Relaxed point defects in PbZrO3 (Amm2)

Each is one defect in a periodic cell, named by the atoms that it adds and removes. Nearby atoms may have rearranged, and its site needn't be the most stable one. Unless it was free, the lattice is the bulk crystal's, which may come from another functional.

N in place of one O atom (NO35Pb12Zr12, charge -1), loosely relaxed in r2SCAN:
60
Lattice="-4.1341 -8.8408 -3.0121 4.1341 -8.8408 3.0121 -4.1341 -2.9469 9.0362" pbc="T T T"
N -4.131 -8.51 -0.671
Zr -2.105 -8.816 -0.384
Pb -0.18 -11.753 -0.081
Pb -0.179 -5.868 -0.101
O -2.146 -10.483 0.814
O -2.125 -4.574 0.828
O -1.838 -13.266 1.019
O -1.757 -7.365 1.015
O -4.123 -11.993 2.328
O 0.005 -11.531 2.336
O 0.008 -5.607 2.327
Zr 2.032 -11.78 2.627
Zr -2.086 -5.856 2.62
Zr 2.024 -5.868 2.628
Zr -2.079 -11.798 2.65
Pb -0.139 -14.904 2.869
Pb -4.294 -8.857 2.906
Pb -0.126 -8.803 2.941
Pb 4.001 -8.809 3.032
Pb -0.115 -2.849 2.953
O -2.217 -16.012 3.836
O -2.181 -10.134 3.832
O 1.864 -7.482 3.848
O -2.187 -4.254 3.857
O -5.932 -10.342 4.043
O 2.265 -10.319 4.013
O -1.77 -7.311 4.031
O -1.855 -13.181 4.097
O -1.832 -1.444 4.051
O 0.02 -15.026 5.317
O -0.013 -9.097 5.335
O -4.115 -8.563 5.322
O -4.12 -14.496 5.373
Zr -2.086 -14.709 5.622
Zr -6.217 -8.817 5.627
Zr -2.09 -8.834 5.619
Zr 2.06 -8.831 5.649
Zr -2.098 -2.946 5.643
Pb -4.286 -11.764 5.938
Pb -0.164 -11.771 5.937
Pb -4.334 -5.854 5.926
Pb -0.165 -5.925 5.924
O -2.163 -16.372 6.843
O -6.267 -13.083 6.845
O -2.157 -10.481 6.839
O -2.14 -4.588 6.852
O -5.856 -10.252 7.04
O -1.779 -7.403 7.049
O -1.753 -13.305 7.06
O -4.089 -12.057 8.336
O -4.121 -17.913 8.405
O 0.013 -11.534 8.361
O -4.122 -6.11 8.372
Zr -2.095 -5.867 8.635
Zr -2.086 -11.767 8.659
Pb -0.175 -8.786 8.962
O -2.129 -16.042 9.867
O -2.162 -10.134 9.871
O -1.837 -13.259 10.021
O -1.787 -7.32 10.051

N in place of one O atom (NO35Pb12Zr12, charge +1), loosely relaxed in r2SCAN:
60
Lattice="-4.1341 -8.8408 -3.0121 4.1341 -8.8408 3.0121 -4.1341 -2.9469 9.0362" pbc="T T T"
O -4.165 -9.05 -0.491
Zr -2.103 -8.801 -0.364
Pb -4.122 -11.708 -0.042
O -1.988 -4.495 0.84
O -2.167 -13.106 0.862
O -1.918 -10.406 0.912
O -2.155 -7.308 0.972
O 0.086 -12.071 2.227
O -4.101 -11.569 2.342
O 0.019 -6.02 2.322
Zr -2.03 -11.815 2.616
Zr -2.054 -5.816 2.603
Zr 2.058 -5.844 2.627
Zr 2.061 -11.609 2.696
Pb 0.048 -14.619 2.917
Pb -3.78 -8.84 2.859
Pb -0.036 -8.658 2.965
O -2.057 -13.316 3.908
O -6.344 -10.325 3.939
O -1.921 -10.175 3.855
O -2.089 -7.43 3.882
O -1.874 -4.321 3.92
O -2.185 -16.129 4.027
O 1.935 -10.182 3.97
O 2.232 -7.369 3.985
O -4.076 -8.917 5.279
Zr -6.178 -8.847 5.273
O 0.003 -8.611 5.288
O -4.176 -14.583 5.384
O 0.012 -14.56 5.413
Zr -2.078 -14.696 5.629
Zr -2.052 -2.932 5.571
Zr -2.052 -8.83 5.663
Zr 2.06 -8.815 5.711
Pb -4.058 -5.68 5.831
Pb -0.105 -11.799 5.95
Pb -4.24 -11.847 5.976
Pb 0.018 -6.006 5.99
O -2.128 -13.035 6.834
O -6.189 -13.068 6.876
O 1.862 -10.41 6.943
O -2.154 -4.545 6.868
N -6.288 -10.275 6.988
O -1.831 -10.303 7.048
O -1.908 -7.32 6.988
O -1.998 -15.997 7.176
O -6.211 -8.845 7.348
O -0.002 -12.102 8.318
O -4.204 -6.115 8.268
O -4.145 -17.594 8.352
O -4.121 -11.86 8.387
Zr -2.125 -5.816 8.606
Zr -2.088 -11.833 8.651
Pb -0.368 -8.824 8.832
Pb -4.294 -14.638 8.88
Pb -4.231 -8.678 8.903
Pb -4.094 -20.25 8.977
O -2.061 -13.555 9.84
O -2.066 -7.415 9.913
O -1.888 -10.302 9.971

N in place of one O atom (NO35Pb12Zr12, charge +3, atomic moments summing to 1.5 μB), loosely relaxed in r2SCAN:
60
Lattice="-4.1341 -8.8408 -3.0121 4.1341 -8.8408 3.0121 -4.1341 -2.9469 9.0362" pbc="T T T"
Zr -1.839 -8.862 -0.466
N -4.167 -8.722 -0.172
Pb -0.121 -5.789 -0.066
O -4.804 -9.547 0.554
O -2.054 -13.102 0.821
O -2.165 -4.578 0.846
O -1.88 -10.286 1.03
O -1.739 -7.418 1.02
O -4.21 -11.796 2.313
O -0.052 -5.622 2.329
O -0.008 -11.881 2.387
Zr 2.049 -5.931 2.534
Zr -2.157 -11.78 2.576
Pb -0.496 -8.844 2.621
Zr 2.044 -11.7 2.687
Zr -2.121 -5.852 2.667
Pb 0.133 -3.21 2.762
Pb 0.011 -14.454 2.899
Pb -4.062 -14.748 2.997
Pb -4.195 -8.854 3.082
O -6.207 -10.178 3.785
O -2.039 -13.381 3.869
O -2.184 -10.245 3.932
O -1.954 -7.45 3.947
O -2.189 -4.217 3.889
O -2.452 -16.234 3.976
O 1.737 -7.258 4.048
O 2.304 -10.266 4.087
O -0.014 -14.881 5.263
Zr 1.748 -8.689 5.34
O -4.157 -14.469 5.432
O -0.09 -9.223 5.53
O -4.181 -8.758 5.464
Zr -2.07 -14.829 5.627
Zr -6.262 -8.906 5.673
Zr -2.117 -8.814 5.701
Zr -2.098 -3.098 5.707
Pb -3.839 -11.876 5.86
Pb -0.18 -11.83 5.872
Pb -4.369 -6.075 6.001
O -1.92 -13.171 6.856
O -2.181 -10.463 6.893
O -2.113 -16.281 7.002
O -6.33 -10.497 6.954
O -1.923 -7.253 6.974
O -6.563 -13.286 7.106
O -2.38 -4.332 7.189
O 0.055 -11.453 8.244
O -4.031 -12.01 8.256
O -4.17 -17.725 8.376
O -4.174 -6.114 8.396
Zr -2 -11.77 8.671
Zr -2.064 -5.957 8.673
Pb -3.896 -3.151 8.807
Pb 0.078 -8.898 8.933
Pb -4.179 -14.861 8.988
O -2.123 -16.158 9.95
O -1.898 -13.346 9.983
O -2.176 -10.256 9.964
O -2.072 -7.425 10.003

N in place of one O atom (NO35Pb12Zr12, atomic moments summing to 0.7 μB), loosely relaxed in r2SCAN:
60
Lattice="-4.1341 -8.8408 -3.0121 4.1341 -8.8408 3.0121 -4.1341 -2.9469 9.0362" pbc="T T T"
O -4.121 -9.162 -0.603
Zr -2.101 -8.871 -0.342
Pb -0.196 -11.761 -0.105
Pb -0.173 -5.863 -0.081
O -2.131 -13.094 0.819
O -2.151 -7.21 0.829
O -1.724 -16.162 1.045
O -1.766 -4.381 1.024
O -1.75 -10.299 1.081
O -4.111 -11.545 2.329
O 0.024 -6.159 2.349
O 0.029 -12.045 2.379
Zr -2.089 -11.797 2.64
Zr 2.047 -11.769 2.616
Zr -2.091 -5.89 2.626
Zr 2.046 -5.886 2.613
Pb -0.169 -14.74 2.9
Pb -0.199 -8.858 2.912
Pb -4.306 -8.806 2.892
Pb -0.18 -2.943 2.911
Pb 3.948 -8.783 2.973
O -2.145 -13.45 3.836
O -6.271 -10.121 3.807
O 2.025 -10.115 3.82
O -2.15 -7.547 3.832
O -1.776 -16.258 4.048
O -5.901 -13.196 4.08
O -1.783 -10.361 4.059
O -1.8 -4.475 4.062
O 0.029 -14.485 5.342
O -4.117 -15.007 5.36
O -4.122 -9.099 5.367
O 0.019 -8.59 5.352
Zr -2.096 -14.698 5.623
Zr -6.243 -8.76 5.574
Zr -2.101 -8.839 5.638
Zr -2.091 -2.937 5.634
Zr 2.035 -8.844 5.651
Pb -0.184 -11.781 5.942
Pb -4.422 -11.745 5.879
Pb -0.193 -5.887 5.936
Pb -4.318 -5.85 5.919
N -6.356 -10.556 6.795
O 1.966 -10.498 6.845
O -2.137 -7.189 6.838
O -2.088 -13.11 6.887
O -1.743 -16.154 7.023
O -5.91 -13.389 7.13
O -1.769 -10.259 7.085
O -5.916 -7.408 7.055
O -4.126 -17.388 8.318
O -4.105 -5.623 8.35
O 0.025 -12.04 8.389
O -4.131 -11.524 8.38
Zr -2.109 -11.793 8.646
Zr -2.093 -5.903 8.659
Pb -0.197 -8.879 8.904
O -2.184 -7.581 9.834
O -2.157 -13.441 9.856
O -1.748 -10.395 10.107

N in place of one O atom (NO35Pb12Zr12, charge +2, atomic moments summing to 0.7 μB), loosely relaxed in r2SCAN:
60
Lattice="-4.1341 -8.8408 -3.0121 4.1341 -8.8408 3.0121 -4.1341 -2.9469 9.0362" pbc="T T T"
O -4.134 -8.862 -0.601
Zr -2.069 -8.849 -0.323
O -2.19 -13.085 0.851
O -1.928 -4.46 0.896
O -1.897 -10.339 1.011
O -2.145 -7.284 0.959
O 0.094 -12.116 2.231
O 0.033 -6.062 2.334
O -4.1 -11.569 2.38
Zr -2.024 -11.82 2.619
Zr -2.063 -5.839 2.605
Zr 2.087 -5.838 2.625
Zr 2.064 -11.636 2.686
Pb -3.769 -8.936 2.846
Pb -0.035 -14.651 2.988
Pb -0.031 -8.615 2.959
Pb 4.003 -8.646 2.995
Pb -0.077 -2.95 2.981
O -6.388 -10.177 3.784
O -2.053 -13.334 3.918
O -1.957 -10.225 3.924
O 2.088 -10.137 3.902
O -2.057 -7.461 3.876
O 2.214 -7.374 3.968
O -1.796 -4.364 3.958
O -2.131 -16.148 4.085
Zr -6.207 -8.811 5.209
O -4.102 -8.892 5.291
O 0.026 -8.65 5.299
O -4.172 -14.556 5.413
O 0.007 -14.525 5.446
Zr -2.067 -2.936 5.574
Zr -2.081 -14.71 5.651
Zr -2.071 -8.811 5.65
Zr 2.059 -8.798 5.723
Pb -4.092 -5.698 5.8
Pb -4.192 -11.98 5.912
Pb -0.149 -11.768 5.92
Pb -0.043 -5.948 5.99
O -2.168 -12.964 6.789
O -6.169 -13.106 6.928
O 1.956 -10.452 6.867
O -2.102 -4.493 6.91
N -6.279 -10.219 6.964
O -1.883 -7.289 6.975
O -1.76 -10.24 7.092
O -1.983 -15.839 7.325
O -6.197 -8.916 7.346
O -4.205 -6.068 8.236
O -0.001 -12.11 8.282
O -4.128 -11.661 8.333
O -4.122 -17.41 8.436
Zr -2.106 -11.826 8.648
Zr -2.148 -5.826 8.619
Pb -0.389 -8.855 8.732
Pb -4.285 -14.765 8.877
Pb -4.198 -8.713 8.972
O -2.069 -13.545 9.818
O -2.111 -7.453 9.889
O -1.805 -10.332 10.014

Sc in place of one Zr atom (O36Pb12ScZr11, charge -1), loosely relaxed in r2SCAN:
60
Lattice="-4.1341 -8.8408 -3.0121 4.1341 -8.8408 3.0121 -4.1341 -2.9469 9.0362" pbc="T T T"
O -4.136 -8.833 -0.665
Sc -2.069 -8.845 -0.392
Pb -4.038 -11.694 -0.039
Pb -0.116 -11.67 -0.034
Pb -0.12 -6.038 -0.034
O -2.07 -13.184 0.906
O -2.058 -10.463 0.863
O -2.052 -7.229 0.868
O -2.089 -4.504 0.901
O -4.128 -11.764 2.319
O 0 -11.767 2.317
O -0.001 -5.901 2.315
Zr -2.062 -11.803 2.644
Zr 2.062 -11.777 2.635
Zr -2.065 -5.88 2.641
Zr 2.061 -5.904 2.629
Pb 0.091 -14.841 2.974
Pb -4.144 -8.848 2.978
Pb -0.03 -8.846 2.987
O -2.073 -16.127 3.922
O -2.101 -13.351 3.924
O -6.188 -10.23 3.911
O -2.043 -10.213 3.897
O 2.038 -10.234 3.933
O -2.06 -7.468 3.898
O 2.041 -7.451 3.927
O -2.105 -4.338 3.928
O 0.002 -14.76 5.341
O -4.135 -14.745 5.338
O -4.13 -8.833 5.325
O -0.009 -8.836 5.342
Zr -2.066 -14.722 5.636
Zr -6.204 -8.81 5.639
Zr 2.069 -8.836 5.633
Zr -2.062 -2.947 5.631
Zr -2.072 -8.849 5.654
Pb -8.162 -11.782 6.029
Pb -4.234 -11.805 6.039
Pb 0.01 -11.791 6.003
Pb -4.156 -5.887 6.016
Pb 0.009 -5.887 5.995
O -2.067 -16.311 6.908
O -6.191 -13.171 6.904
O -2.04 -13.182 6.936
O -6.193 -10.407 6.896
O -2.051 -10.405 6.927
O 2.067 -10.403 6.922
O -2.065 -7.273 6.919
O -2.046 -4.506 6.922
O -4.128 -17.715 8.368
O -4.131 -11.785 8.368
O 0.003 -11.777 8.362
O -4.129 -5.857 8.369
Zr -2.075 -11.788 8.656
Zr -2.07 -5.925 8.656
Pb -0.009 -8.839 9.019
O -2.063 -13.361 9.933
O -2.07 -10.222 9.938
O -2.01 -16.135 9.964
O -2.007 -7.442 9.965

Sc in place of one Zr atom (O36Pb12ScZr11, charge +1), loosely relaxed in r2SCAN:
60
Lattice="-4.1341 -8.8408 -3.0121 4.1341 -8.8408 3.0121 -4.1341 -2.9469 9.0362" pbc="T T T"
O -4.154 -8.165 -0.703
Sc -2.069 -8.857 -0.413
Pb -4.073 -11.739 -0.049
O -2.571 -4.602 0.804
O -1.845 -13.189 0.903
O -2.347 -10.417 0.928
O -2.07 -7.237 0.929
O 0.003 -11.389 2.292
O -0.028 -5.654 2.271
O -4.108 -12.127 2.403
O -4.148 -6.226 2.523
Zr -2.028 -11.791 2.595
Zr 2.033 -11.781 2.601
Zr 2.05 -5.898 2.617
Zr -2.03 -5.911 2.7
Pb -4.149 -8.978 2.935
Pb -0.038 -8.791 2.924
Pb 0.007 -15.024 3.327
O -1.547 -13.452 3.831
O -2.092 -16.084 3.904
O -2.251 -10.279 3.948
O 1.797 -7.488 3.866
O -2.266 -4.303 3.898
O -5.959 -10.277 3.966
O 2.375 -10.29 4.011
O -1.789 -7.421 3.987
O -1.723 -1.488 3.961
O -4.138 -14.466 5.305
O -4.139 -8.561 5.342
O 0.011 -9.101 5.4
Zr 2.027 -8.87 5.602
Zr -6.225 -8.808 5.643
Zr -2.061 -2.943 5.635
Zr -2.139 -14.758 5.715
Zr -2.092 -8.849 5.659
Pb -0.044 -11.859 5.96
Pb -4.243 -11.681 6.011
Pb -4.176 -5.873 5.977
Pb -0.084 -5.923 5.957
O -2.36 -16.297 6.948
O -2.293 -4.521 6.926
O -6.478 -13.159 6.955
O -1.856 -13.201 6.97
O -2.305 -10.381 6.966
O -5.923 -10.332 6.953
O -1.869 -7.318 6.982
O 0.01 -11.516 8.342
O -4.148 -18.004 8.38
O -4.144 -11.994 8.448
O -4.164 -6.24 8.403
Zr -2.077 -11.79 8.662
Zr -2.12 -5.884 8.668
Pb -4.237 -14.726 8.939
Pb -4.218 -8.988 8.893
Pb -0.105 -8.828 8.972
O -2.277 -16.065 9.915
O -2.232 -10.178 9.904
O -1.787 -13.278 10.036
O -1.787 -7.39 9.995
Pb -0.002 -11.746 11.937

One interstitial H atom (HO36Pb12Zr12, charge +1), relaxed in r2SCAN:
61
Lattice="-4.1341 -8.8408 -3.0121 4.1341 -8.8408 3.0121 -4.1341 -2.9469 9.0362" pbc="T T T"
O -4.089 -9.084 -0.657
Zr -2.06 -8.83 -0.347
Pb -0.197 -11.852 -0.051
Pb -0.083 -5.927 -0.018
O -2.106 -13.088 0.827
O -2.123 -7.208 0.869
O -1.778 -10.282 1.043
O -1.712 -16.155 1.051
O -1.778 -4.391 1.091
H 1.937 -9.633 1.714
O -4.111 -11.559 2.338
O 0.028 -12.037 2.369
O 0.028 -6.134 2.378
Zr -2.103 -5.891 2.64
Zr 2.063 -5.916 2.628
Zr 2.063 -11.866 2.697
Zr -2.08 -11.789 2.653
Pb -0.214 -14.79 2.908
Pb -4.351 -8.816 2.882
Pb -0.264 -8.826 2.927
Pb -0.131 -2.96 2.945
O -2.163 -13.446 3.842
O 1.98 -10.142 3.805
O -6.264 -10.146 3.863
O -2.161 -7.534 3.851
O -1.78 -16.256 4.033
O -1.803 -10.337 4.047
O -1.818 -4.442 4.044
O -4.124 -14.989 5.346
O 0.022 -8.553 5.34
O 0.01 -14.471 5.379
O -4.12 -9.04 5.381
Zr -6.2 -8.781 5.646
Zr -2.091 -8.809 5.611
Zr 2.043 -8.84 5.599
Zr -2.084 -2.93 5.641
Zr -2.089 -14.695 5.653
Pb -4.366 -11.77 5.895
Pb -0.039 -11.778 5.913
Pb -0.144 -5.864 5.939
Pb -4.159 -5.912 5.981
O 1.981 -10.483 6.834
O -2.189 -7.167 6.837
O -2.183 -13.099 6.899
O -6.307 -10.442 6.857
O -1.828 -16.212 6.995
O -5.954 -13.243 7.025
O -1.739 -10.239 7.025
O -5.976 -7.263 6.99
O -1.82 -4.386 7.047
O 0.024 -12.019 8.343
O -4.119 -11.465 8.324
O -4.105 -17.42 8.356
O -4.12 -5.661 8.361
Zr -2.065 -11.65 8.484
Zr -2.084 -5.893 8.673
Pb -4.124 -20.582 9.024
Pb -0.086 -8.782 8.966
O -2.141 -7.509 9.895
O -2.199 -13.218 10.01
O -1.851 -10.308 10.021

One interstitial H atom (HO36Pb12Zr12, charge -1), loosely relaxed in r2SCAN:
61
Lattice="-4.1341 -8.8408 -3.0121 4.1341 -8.8408 3.0121 -4.1341 -2.9469 9.0362" pbc="T T T"
O -4.149 -8.956 -0.764
Zr -2.142 -8.784 -0.412
Pb -4.189 -11.64 -0.06
O -2.249 -10.484 0.787
O -1.897 -4.551 0.913
O -1.802 -13.258 1.005
O -2.155 -7.362 1.004
O 0 -11.103 1.898
O -4.055 -11.953 2.341
O 0.025 -5.919 2.432
Zr -1.899 -11.825 2.614
Zr 1.833 -11.824 2.606
Zr -2.057 -5.904 2.653
Zr 2.073 -5.897 2.669
Pb 3.791 -8.959 2.82
Pb -0.124 -8.833 2.942
Pb -0.055 -14.757 3
Pb -4.12 -14.507 2.973
Pb -4.164 -8.891 2.996
H -0.028 -12.637 3.444
O 2.029 -10.26 3.893
O -1.971 -10.245 3.881
O 2.156 -7.49 3.931
O -2.142 -4.332 3.937
O -1.897 -16.157 3.964
O -2.288 -13.388 3.963
O -6.051 -10.288 3.967
O -2.127 -7.45 3.973
O -1.855 -1.544 3.958
O 0.001 -14.561 5.331
O -4.135 -14.916 5.405
O -4.115 -8.972 5.377
O 0.013 -8.869 5.418
Zr -6.235 -8.838 5.629
Zr -2.048 -2.939 5.636
Zr -2.09 -14.773 5.667
Zr -2.055 -8.833 5.679
Zr 2.047 -8.83 5.664
Pb -0.039 -11.981 5.973
Pb -4.222 -11.611 5.975
Pb -4.293 -5.918 6.029
O -1.983 -4.538 6.946
O -1.886 -16.321 6.967
O -1.921 -13.257 7.023
O -6.067 -13.249 6.981
O -6.029 -10.373 6.992
O -2.148 -10.441 6.959
O -2.141 -7.386 7.044
O -4.105 -17.751 8.301
O 0.045 -11.651 8.388
O -4.133 -11.982 8.483
O -4.175 -5.997 8.462
Zr -2.096 -5.878 8.631
Pb -4.429 -14.505 8.706
Zr -2.069 -11.791 8.66
Pb -0.201 -8.881 8.968
Pb -4.19 -8.568 8.989
O -2.041 -16.126 9.974
O -1.728 -13.271 10.041
O -1.962 -10.278 10.003
O -2.063 -7.485 9.972

One interstitial H atom (HO36Pb12Zr12, charge +1), relaxed in HSE06:
61
Lattice="-4.1341 -8.8408 -3.0121 4.1341 -8.8408 3.0121 -4.1341 -2.9469 9.0362" pbc="T T T"
O -4.082 -8.978 -0.658
Zr -2.052 -8.828 -0.343
Pb 0.028 -17.606 0.027
Pb -0.223 -11.848 -0.02
Pb -0.094 -5.931 0.01
O -2.041 -13.127 0.854
O -2.047 -7.243 0.895
O -1.838 -10.336 0.981
O -1.85 -4.446 1.024
H 1.941 -9.581 1.733
O -4.106 -11.66 2.327
O 0.028 -11.952 2.362
O 0.032 -6.027 2.37
Zr -2.077 -11.789 2.645
Zr -2.097 -5.89 2.627
Zr 2.063 -5.919 2.624
Zr 2.063 -11.857 2.692
Pb -4.381 -8.808 2.923
Pb -0.24 -14.797 2.952
Pb -0.275 -8.832 2.973
Pb -0.157 -2.975 2.981
O -2.104 -13.413 3.867
O -6.188 -10.174 3.882
O 2.042 -10.201 3.868
O -2.077 -7.496 3.877
O -1.842 -16.207 3.979
O -1.861 -10.284 3.983
O 2.342 -7.375 3.996
O -1.885 -4.385 3.98
O -4.122 -14.899 5.34
O 0.022 -8.662 5.344
O 0.011 -14.575 5.367
O -4.118 -8.921 5.368
Zr -6.202 -8.776 5.643
Zr -2.087 -8.813 5.606
Zr 2.051 -8.846 5.591
Zr -2.081 -2.931 5.642
Zr -2.089 -14.691 5.653
Pb -4.388 -11.775 5.927
Pb -0.022 -11.768 5.96
Pb -4.129 -5.964 6.018
Pb -0.143 -5.854 5.985
O -1.893 -16.251 6.95
O -2.106 -13.128 6.92
O 2.044 -10.453 6.863
O -6.258 -10.424 6.86
O -2.145 -7.193 6.856
O -6.005 -13.198 6.974
O -1.82 -10.289 6.97
O -1.867 -4.432 6.996
O 0.029 -11.907 8.346
O -4.12 -11.544 8.311
O -4.101 -17.52 8.354
O -4.113 -5.745 8.355
Zr -2.069 -11.66 8.478
Zr -2.079 -5.894 8.671
Pb -0.11 -8.793 9.005
O -2.065 -7.479 9.914
O -1.875 -16.077 9.966
O -2.16 -13.178 10.046
O -1.907 -10.257 9.962

One interstitial H atom (HO36Pb12Zr12, atomic moments summing to 0.7 μB), loosely relaxed in HSE06:
61
Lattice="-4.1341 -8.8408 -3.0121 4.1341 -8.8408 3.0121 -4.1341 -2.9469 9.0362" pbc="T T T"
O -4.118 -8.719 -0.674
Zr -2.105 -8.857 -0.391
Pb -0.256 -11.825 -0.109
Pb -0.231 -5.912 -0.057
O -2.096 -10.473 0.837
O -2 -4.595 0.842
O -1.899 -13.249 0.943
O -1.867 -7.377 0.974
O 0.003 -11.688 2.207
O -4.122 -11.929 2.326
O 0.012 -5.812 2.342
Zr -2.111 -11.807 2.609
Zr 2.034 -11.808 2.628
Zr -2.097 -5.899 2.618
Zr 2.028 -5.921 2.622
Pb -0.25 -14.765 2.949
Pb 3.916 -8.876 2.945
Pb -4.344 -8.869 2.969
Pb -0.243 -8.812 2.96
Pb -0.201 -2.936 2.961
O -2.05 -16.105 3.87
O -2.058 -10.206 3.854
O 2.082 -7.507 3.883
O -2.095 -4.307 3.874
O -1.895 -13.316 3.951
H 0.321 -11.698 4.013
O -5.992 -10.306 3.98
O 2.325 -10.285 3.956
O -1.873 -7.413 3.966
O -1.881 -1.531 3.961
O 0.015 -14.855 5.326
O -4.118 -14.658 5.349
O 0.017 -8.991 5.347
O -4.109 -8.746 5.34
Zr -2.093 -14.749 5.635
Zr -2.092 -8.877 5.636
Zr 2.036 -8.858 5.624
Zr -6.225 -8.848 5.635
Zr -2.087 -2.97 5.654
Pb -4.339 -11.779 5.981
Pb -4.36 -5.901 5.981
Pb -0.209 -5.936 5.977
Pb -0.179 -11.832 6.06
O -2.04 -16.35 6.884
O -6.19 -13.158 6.889
O -2.072 -10.459 6.909
O -2.035 -4.568 6.895
O -1.874 -13.268 7.004
O -5.986 -10.357 6.988
O -1.875 -7.364 6.975
O -4.113 -17.788 8.358
O -4.122 -11.95 8.37
O 0.019 -11.678 8.437
O -4.121 -6.029 8.359
Zr -2.101 -5.907 8.641
Zr -2.107 -11.803 8.672
Pb -0.218 -8.844 8.995
O -2.028 -16.104 9.902
O -2.046 -10.221 9.925
O -1.863 -13.31 10.01
O -1.888 -7.427 9.981

One interstitial H atom (HO36Pb12Zr12, charge -1), relaxed in HSE06:
61
Lattice="-4.1341 -8.8408 -3.0121 4.1341 -8.8408 3.0121 -4.1341 -2.9469 9.0362" pbc="T T T"
O -4.148 -8.951 -0.756
Zr -2.136 -8.787 -0.42
Pb -4.188 -11.628 -0.043
Pb -0.057 -5.611 -0.033
O -2.241 -10.479 0.786
O -1.891 -4.55 0.909
O -1.811 -13.256 0.998
O -2.137 -7.366 0.997
O 0.001 -11.122 1.912
O -4.056 -11.941 2.337
O 0.029 -5.924 2.434
Zr -1.909 -11.827 2.611
Zr 1.849 -11.824 2.602
Zr -2.053 -5.907 2.65
Zr 2.074 -5.899 2.667
Pb 3.778 -8.962 2.845
Pb -0.061 -14.764 3.009
Pb -4.118 -14.493 2.996
Pb -4.18 -8.882 3.016
Pb -0.131 -8.852 2.958
H -0.02 -12.633 3.452
O -1.964 -10.253 3.88
O 2.033 -10.262 3.887
O 2.153 -7.494 3.924
O -2.142 -4.338 3.932
O -1.864 -1.547 3.948
O -1.91 -16.161 3.961
O -2.28 -13.387 3.959
O -6.054 -10.287 3.959
O -2.117 -7.454 3.964
O 0.004 -14.577 5.327
O -4.128 -14.902 5.408
O -4.114 -8.967 5.374
O 0.014 -8.87 5.418
Zr -6.232 -8.838 5.621
Zr -2.046 -2.94 5.63
Zr -2.09 -14.774 5.661
Zr -2.055 -8.828 5.68
Zr 2.045 -8.829 5.663
Pb -0.043 -11.988 5.991
Pb -4.228 -11.607 5.991
Pb -4.302 -5.915 6.043
O -1.974 -4.53 6.947
O -1.894 -16.315 6.966
O -1.917 -13.256 7.01
O -6.082 -13.245 6.966
O -6.034 -10.378 6.979
O -2.141 -10.443 6.952
O -2.127 -7.387 7.04
O -4.103 -17.748 8.307
O 0.047 -11.664 8.38
O -4.167 -5.988 8.448
O -4.128 -11.975 8.48
Zr -2.088 -5.881 8.627
Pb -4.439 -14.498 8.729
Zr -2.068 -11.788 8.65
Pb -0.219 -8.875 8.984
O -2.044 -16.128 9.968
O -1.74 -13.28 10.02
O -1.962 -10.276 9.991
O -2.061 -7.486 9.97

Nb in place of one Zr atom (NbO36Pb12Zr11, charge +1), loosely relaxed in r2SCAN:
60
Lattice="-4.1341 -8.8408 -3.0121 4.1341 -8.8408 3.0121 -4.1341 -2.9469 9.0362" pbc="T T T"
O -4.075 -9.068 -0.646
Nb -2.067 -8.838 -0.363
O -2.254 -13.138 0.897
O -1.916 -10.286 0.887
O -2.244 -7.385 0.873
O -1.872 -4.527 0.907
O -0.016 -11.986 2.326
O -4.142 -11.523 2.328
O -0.01 -6.149 2.329
Zr -2.087 -11.806 2.64
Zr 2.051 -11.778 2.644
Zr -2.07 -5.868 2.643
Zr 2.05 -5.887 2.64
Pb -0.091 -14.748 2.958
Pb -0.061 -8.856 2.967
Pb -4.143 -8.806 2.966
Pb -0.037 -2.976 2.957
O -1.875 -16.139 3.945
O -2.229 -13.345 3.923
O -1.893 -10.239 3.927
O 1.942 -10.215 3.93
O -2.221 -7.471 3.899
O -6.409 -10.243 3.951
O 2.295 -7.418 3.967
O -1.866 -4.363 3.951
O 0.004 -14.534 5.346
O -4.141 -14.962 5.366
O -4.144 -9.068 5.359
O 0.001 -8.624 5.363
Zr -2.083 -8.836 5.649
Zr -2.074 -14.749 5.664
Zr -6.212 -8.873 5.658
Zr 2.06 -8.843 5.65
Zr -2.079 -2.939 5.656
Pb -4.162 -11.834 5.972
Pb -0.044 -11.739 5.99
Pb -4.187 -5.934 5.975
Pb -0.062 -5.891 5.994
O -1.913 -10.404 6.948
O 1.875 -10.403 6.94
O -2.24 -7.28 6.944
O -1.897 -16.283 6.974
O -6.024 -13.178 7.001
O -2.276 -13.184 6.953
O -6.372 -10.419 6.987
O -1.851 -4.476 6.975
O -4.145 -17.428 8.379
O -0.02 -12.021 8.366
O -4.212 -11.574 8.395
O -4.144 -5.683 8.36
Zr -2.078 -11.788 8.665
Zr -2.077 -5.869 8.67
Pb -4.07 -14.769 8.963
Pb -0.025 -8.876 9.002
Pb -4.12 -8.763 8.975
O -1.909 -16.124 9.947
O -2.237 -13.353 9.946
O -2.268 -7.449 9.95
O -1.87 -10.251 9.976
Pb -0.055 -11.765 11.994
